Relaxed surfaces of CuRh2Te4 (Fd-3m)

Miller indices refer to the conventional cell with roughly a = 11.1 Å. A slab's termination, or an adsorbate's site, needn't be the most stable one. Unless it was free, the lattice is the bulk crystal's, which may come from another functional.

A (111) slab (4 Cu, 8 Rh and 16 Te atoms), relaxed in RPBE with the first 14 atoms held:
28
Lattice="7.9303 0 0 -3.9652 6.8679 0 0 0 26.4808" pbc="T T F"
Rh 1.983 3.434 6.079
Cu -1.983 5.723 7.062
Te 1.983 1.368 7.599
Te 0.193 4.467 7.599
Te 3.772 4.467 7.599
Te 5.948 1.145 7.756
Rh -0.007 2.285 9.187
Rh 3.972 2.285 9.187
Rh 1.983 5.731 9.187
Te 1.983 3.434 10.559
Te 4.142 0.102 10.704
Te 7.753 0.102 10.704
Te 5.948 3.229 10.704
Cu -1.983 5.723 11.586
Rh 5.948 1.145 12.402
Cu 1.983 3.434 13.179
Te -0.16 2.197 14.093
Te 4.125 2.197 14.093
Te 1.983 5.908 14.093
Te -1.983 5.723 14.17
Rh -1.983 3.46 15.567
Rh -3.943 6.855 15.567
Rh -0.023 6.855 15.567
Cu 1.983 3.434 16.861
Te 5.948 1.145 16.994
Te 1.983 0.906 17.191
Te -0.207 4.698 17.191
Te 4.172 4.698 17.191

A (111) slab with O added as an adsorbate (4 Cu, 1 O, 8 Rh and 16 Te atoms), relaxed in RPBE with the first 14 atoms held:
29
Lattice="7.9303 0 0 -3.9652 6.8679 0 0 0 26.4808" pbc="T T F"
Te 1.983 0.91 6.775
Te -0.203 4.696 6.775
Te 4.169 4.696 6.775
Te 5.948 1.145 6.958
Cu 1.983 3.434 7.115
Rh -1.983 3.45 8.393
Rh -3.951 6.86 8.393
Rh -0.014 6.86 8.393
Te -1.983 5.723 9.75
Te -0.177 2.187 9.895
Te 4.142 2.187 9.895
Te 1.983 5.928 9.895
Cu 1.983 3.434 10.776
Rh 5.948 1.145 11.586
Cu -1.982 5.723 12.397
Te 4.141 0.102 13.278
Te 7.754 0.102 13.278
Te 5.948 3.231 13.278
Te 1.983 3.434 13.382
Rh -0.011 2.283 14.802
Rh 3.976 2.283 14.802
Rh 1.983 5.736 14.802
Te 5.948 1.145 16.213
Te 1.983 1.367 16.354
Te 0.193 4.468 16.354
Te 3.772 4.467 16.354
Cu -1.982 5.723 16.932
Rh 1.985 3.435 18.002
O 2.003 3.445 19.732

A (111) slab with O added as an adsorbate (4 Cu, 1 O, 8 Rh and 16 Te atoms), relaxed in RPBE with the first 14 atoms held:
29
Lattice="7.9303 0 0 -3.9652 6.8679 0 0 0 26.4808" pbc="T T F"
Rh 1.983 3.434 6.079
Cu -1.983 5.723 7.062
Te 1.983 1.368 7.599
Te 0.193 4.467 7.599
Te 3.772 4.467 7.599
Te 5.948 1.145 7.756
Rh -0.007 2.285 9.187
Rh 3.972 2.285 9.187
Rh 1.983 5.731 9.187
Te 1.983 3.434 10.559
Te 4.142 0.102 10.704
Te 7.753 0.102 10.704
Te 5.948 3.229 10.704
Cu -1.983 5.723 11.586
Rh 5.952 1.147 12.381
Cu 1.959 3.42 13.187
Te -0.213 2.166 14.093
Te 4.109 2.163 14.116
Te 1.945 5.911 14.116
Te -1.97 5.731 14.197
Rh 0.034 0.022 15.615
Rh -1.947 3.453 15.615
Rh -0.014 6.86 15.648
Cu 3.258 4.17 15.72
O 1.725 3.285 16.653
Te 1.923 1.107 17.12
Te 5.959 1.151 17.061
Te -0.062 4.546 17.12
Te 4.8 5.061 17.633

A (111) slab with O added as an adsorbate (4 Cu, 1 O, 8 Rh and 16 Te atoms), relaxed in RPBE with the first 14 atoms held:
29
Lattice="7.9303 0 0 -3.9652 6.8679 0 0 0 26.4808" pbc="T T F"
Rh 1.983 3.434 6.079
Cu -1.983 5.723 7.062
Te 1.983 1.368 7.599
Te 0.193 4.467 7.599
Te 3.772 4.467 7.599
Te 5.948 1.145 7.756
Rh -0.007 2.285 9.187
Rh 3.972 2.285 9.187
Rh 1.983 5.731 9.187
Te 1.983 3.434 10.559
Te 4.142 0.102 10.704
Te 7.753 0.102 10.704
Te 5.948 3.229 10.704
Cu -1.983 5.723 11.586
Rh 5.957 1.139 12.38
Cu 1.98 3.435 13.111
Te -0.196 2.254 14.127
Te 1.915 5.911 14.127
Te 4.164 2.175 14.177
Te -2.027 5.749 14.203
Cu 2.308 3.246 15.54
Rh 7.868 0.036 15.561
Rh -1.937 3.516 15.701
Rh -0.049 6.788 15.701
Te 5.923 1.159 17.068
O 1.545 3.687 17.184
Te 1.874 0.591 17.346
Te -0.157 4.669 17.311
Te 4.391 4.949 17.346

A (111) slab with O added as an adsorbate (4 Cu, 1 O, 8 Rh and 16 Te atoms), relaxed in RPBE with the first 14 atoms held:
29
Lattice="7.9303 0 0 -3.9652 6.8679 0 0 0 26.4808" pbc="T T F"
Rh 1.983 3.434 6.079
Cu -1.983 5.723 7.062
Te 1.983 1.368 7.599
Te 0.193 4.467 7.599
Te 3.772 4.467 7.599
Te 5.948 1.145 7.756
Rh -0.007 2.285 9.187
Rh 3.972 2.285 9.187
Rh 1.983 5.731 9.187
Te 1.983 3.434 10.559
Te 4.142 0.102 10.704
Te 7.753 0.102 10.704
Te 5.948 3.229 10.704
Cu -1.983 5.723 11.586
Rh 5.957 1.161 12.383
Cu 1.956 3.375 13.175
Te 1.926 5.897 14.048
Te -0.212 2.135 14.133
Te 4.08 2.071 14.137
Te -1.993 5.662 14.203
Cu 3.225 4.082 15.56
Rh 3.943 6.804 15.591
Rh -1.942 3.42 15.689
Rh -0.007 6.718 15.668
O 1.699 3.476 16.665
Te 5.948 1.075 17.069
Te 0.076 4.478 17.107
Te 1.963 0.599 17.279
Te 4.634 4.946 17.588

A (111) slab (4 Cu, 8 Rh and 16 Te atoms), relaxed in RPBE with the first 14 atoms held:
28
Lattice="7.9303 0 0 -3.9652 6.8679 0 0 0 26.4808" pbc="T T F"
Rh 1.983 3.434 6.079
Cu -1.983 5.723 7.062
Te 1.983 1.368 7.599
Te 0.193 4.467 7.599
Te 3.772 4.467 7.599
Te 5.948 1.145 7.756
Rh -0.007 2.285 9.187
Rh 3.972 2.285 9.187
Rh 1.983 5.731 9.187
Te 1.983 3.434 10.559
Te 4.142 0.102 10.704
Te 7.753 0.102 10.704
Te 5.948 3.229 10.704
Cu -1.983 5.723 11.586
Rh 5.958 1.15 12.376
Cu 2.001 3.341 13.193
Te 2 5.879 13.999
Te -0.126 2.036 14.097
Te 4.124 2.102 14.241
Te -1.91 5.581 14.195
Rh 0.068 6.681 15.636
Rh 4.008 6.697 15.562
Rh -1.826 3.326 15.666
Cu 2.663 3.921 15.765
Te 0.331 4.344 16.95
Te 6.026 1.001 17.052
Te 2.031 0.457 17.271
Te 4.588 4.727 17.414

A (111) slab with O2H added as an adsorbate (4 Cu, 1 H, 2 O, 8 Rh and 16 Te atoms), relaxed in RPBE with the first 14 atoms held:
31
Lattice="7.9303 0 0 -3.9652 6.8679 0 0 0 26.4808" pbc="T T F"
Te 1.983 0.91 6.775
Te -0.203 4.696 6.775
Te 4.169 4.696 6.775
Te 5.948 1.145 6.958
Cu 1.983 3.434 7.115
Rh -1.983 3.45 8.393
Rh -3.951 6.86 8.393
Rh -0.014 6.86 8.393
Te -1.983 5.723 9.75
Te -0.177 2.187 9.895
Te 4.142 2.187 9.895
Te 1.983 5.928 9.895
Cu 1.983 3.434 10.776
Rh 5.948 1.145 11.586
Cu -1.977 5.73 12.389
Te 4.137 0.097 13.27
Te 7.772 0.108 13.274
Te 5.967 3.249 13.271
Te 1.996 3.432 13.365
Rh 0.017 2.302 14.781
Rh 3.983 2.291 14.76
Rh 1.988 5.731 14.765
Te 5.96 1.152 16.198
Te 0.211 4.46 16.344
Te 2.001 1.422 16.42
Te 3.745 4.442 16.353
Cu -1.985 5.752 16.865
Rh 1.965 3.57 18.037
O 1.73 4.864 19.5
O 2.599 4.139 20.434
H 3.412 4.686 20.403

A (111) slab with O2H added as an adsorbate (4 Cu, 1 H, 2 O, 8 Rh and 16 Te atoms), relaxed in RPBE with the first 14 atoms held:
31
Lattice="7.9303 0 0 -3.9652 6.8679 0 0 0 26.4808" pbc="T T F"
Te 1.983 0.91 6.775
Te -0.203 4.696 6.775
Te 4.169 4.696 6.775
Te 5.948 1.145 6.958
Cu 1.983 3.434 7.115
Rh -1.983 3.45 8.393
Rh -3.951 6.86 8.393
Rh -0.014 6.86 8.393
Te -1.983 5.723 9.75
Te -0.177 2.187 9.895
Te 4.142 2.187 9.895
Te 1.983 5.928 9.895
Cu 1.983 3.434 10.776
Rh 5.948 1.145 11.586
Cu -1.986 5.715 12.388
Te 4.135 0.075 13.27
Te 7.758 0.085 13.275
Te 5.952 3.237 13.271
Te 1.991 3.426 13.365
Rh -0.002 2.281 14.769
Rh 3.972 2.272 14.758
Rh 1.98 5.704 14.781
Te 5.946 1.132 16.199
Te 1.994 1.392 16.342
Te 3.735 4.425 16.419
Te 0.211 4.459 16.352
Cu -2.007 5.709 16.874
Rh 1.867 3.368 18.027
O 0.625 2.847 19.467
O 1.683 2.329 20.356
H 1.737 3.047 21.019

A (111) slab with O2H added as an adsorbate (4 Cu, 1 H, 2 O, 8 Rh and 16 Te atoms), relaxed in RPBE with the first 14 atoms held:
31
Lattice="7.9303 0 0 -3.9652 6.8679 0 0 0 26.4808" pbc="T T F"
Te 1.983 0.91 6.775
Te -0.203 4.696 6.775
Te 4.169 4.696 6.775
Te 5.948 1.145 6.958
Cu 1.983 3.434 7.115
Rh -1.983 3.45 8.393
Rh -3.951 6.86 8.393
Rh -0.014 6.86 8.393
Te -1.983 5.723 9.75
Te -0.177 2.187 9.895
Te 4.142 2.187 9.895
Te 1.983 5.928 9.895
Cu 1.983 3.434 10.776
Rh 5.948 1.145 11.586
Cu -1.99 5.718 12.39
Te 4.118 0.101 13.268
Te 7.761 0.097 13.272
Te 5.939 3.236 13.279
Te 1.975 3.445 13.366
Rh -0.003 2.283 14.779
Rh 3.946 2.287 14.778
Rh 1.972 5.735 14.765
Te 5.931 1.147 16.2
Te 1.988 1.358 16.328
Te 3.706 4.447 16.42
Te 0.23 4.459 16.368
Cu -2.01 5.69 16.89
Rh 1.878 3.317 18.03
O 1.104 2.553 19.61
O 0.333 1.298 19.664
H -0.407 1.586 20.233

A (100) slab (8 Cu, 16 Rh and 32 Te atoms), relaxed in RPBE with the first 29 atoms held:
56
Lattice="7.9303 0 0 0 15.8607 0 0 0 25.5552" pbc="T T F"
Cu 0 13.878 6.551
Te 3.965 0.201 7.162
Te 3.965 3.831 7.199
Te 3.965 8.064 7.199
Te 3.965 11.694 7.162
Te 0 0.335 7.377
Te 0 3.807 7.398
Te 0 8.089 7.398
Te 0 11.56 7.377
Rh 2.052 2.043 7.483
Rh 5.878 2.043 7.483
Rh 2.052 9.852 7.483
Rh 5.878 9.852 7.483
Cu 3.965 5.948 8.721
Cu 3.965 13.878 8.654
Te 1.805 1.983 10
Te 6.125 1.983 10
Te 1.805 9.913 10
Te 6.125 9.913 10
Rh 0 0 10.126
Rh 0 3.965 10.126
Rh 0 7.93 10.126
Rh 0 11.896 10.126
Te 1.805 5.948 10.251
Te 6.125 5.948 10.251
Te 1.805 13.878 10.251
Te 6.125 13.878 10.251
Cu 3.965 1.983 11.528
Cu 3.965 9.913 11.528
Te 0 4.155 12.804
Te 0 7.74 12.804
Te 0 12.09 12.797
Te 0 15.666 12.797
Rh 2.023 5.948 12.93
Rh 5.908 5.948 12.93
Rh 2.025 13.878 12.924
Rh 5.905 13.878 12.924
Te 3.965 4.142 12.971
Te 3.965 7.753 12.971
Te 3.965 12.052 12.987
Te 3.965 15.705 12.987
Cu 0 1.987 14.332
Cu 0 9.909 14.332
Rh 3.965 0.112 15.527
Rh 3.965 3.936 15.484
Rh 3.965 7.96 15.484
Rh 3.965 11.783 15.527
Te 2.209 5.948 15.661
Te 5.721 5.948 15.661
Te 2.285 13.878 15.659
Te 5.645 13.878 15.659
Te 2.159 2.009 15.817
Te 5.772 2.009 15.817
Te 2.159 9.886 15.817
Te 5.772 9.886 15.817
Cu 0 13.878 16.531
